Relaxed structures: Fm-3m Pt(100) on Pm-3m ZrRh3(100)

2 cells of Pt(100) on 1 of ZrRh3(100), with [010] along [010]; the film is strained by −0.3% and −0.3% in the plane and +0.7% along its normal. The learned potential PET-MAD placed the film on the substrate, for up to three pairs of terminations. DFT then relaxed up to 6 Å on each side of the interface, with the rest of the substrate held and the rest of the film rigid, and the same atoms of each slab alone.

The interface (Pt12Rh9Zr3), relaxed in r2SCAN+rVV10:
24
Lattice="3.9219 0 0 0 3.9219 0 0 0 34.56" pbc="T T F"
Rh 0.002 1.96 6.528
Rh 1.963 3.916 6.528
Rh 1.961 1.96 8.349
Zr 0.001 0.001 8.375
Rh 0.001 1.96 10.319
Rh 1.961 3.919 10.32
Rh 1.962 1.959 12.25
Zr 0.001 3.92 12.285
Rh 0.001 1.959 14.223
Rh 1.962 3.92 14.223
Zr 0.001 3.921 16.121
Rh 1.962 1.959 16.186
Pt 0.001 1.96 18.157
Pt 1.962 3.921 18.157
Pt 1.963 1.96 20.137
Pt 0.002 3.921 20.209
Pt 0.002 1.96 22.138
Pt 1.963 3.921 22.137
Pt 1.962 1.96 24.089
Pt 0.001 3.921 24.089
Pt 0.002 1.959 26.06
Pt 1.962 3.92 26.06
Pt 1.962 1.959 27.983
Pt 0.001 3.92 27.983

The strained slab of Fm-3m Pt(100) alone (Pt12), relaxed in r2SCAN+rVV10:
12
Lattice="3.9219 0 0 0 3.9219 0 0 0 23.04" pbc="T T F"
Pt 1.969 0.003 6.687
Pt 0.008 1.964 6.687
Pt 0.008 0.003 8.593
Pt 1.969 1.964 8.593
Pt 1.97 0.003 10.544
Pt 0.009 1.963 10.544
Pt 0.009 0.002 12.503
Pt 1.97 1.963 12.503
Pt 1.97 0.001 14.474
Pt 0.009 1.962 14.474
Pt 0.008 0.002 16.397
Pt 1.969 1.963 16.397

The interface (Pt12Rh9Zr3), relaxed in r2SCAN+rVV10:
24
Lattice="3.9219 0 0 0 3.9219 0 0 0 34.56" pbc="T T F"
Rh 1.961 1.96 6.54
Zr 0.001 3.921 6.614
Rh 3.921 1.96 8.457
Rh 1.96 3.922 8.458
Zr 3.92 0.001 10.442
Rh 1.961 1.961 10.423
Rh 1.96 0.001 12.378
Rh 3.921 1.962 12.378
Zr 3.922 0.001 14.296
Rh 1.961 1.962 14.331
Rh 1.96 0.001 16.276
Rh 0 1.962 16.276
Pt 0 0.001 18.203
Pt 1.961 1.962 18.164
Pt 1.962 0.001 20.163
Pt 0.001 1.962 20.163
Pt 0.001 0.001 22.122
Pt 1.962 1.962 22.141
Pt 1.962 0.001 24.083
Pt 0.001 1.961 24.083
Pt 0.001 0 26.054
Pt 1.962 1.961 26.054
Pt 1.961 0 27.977
Pt 0 1.961 27.977
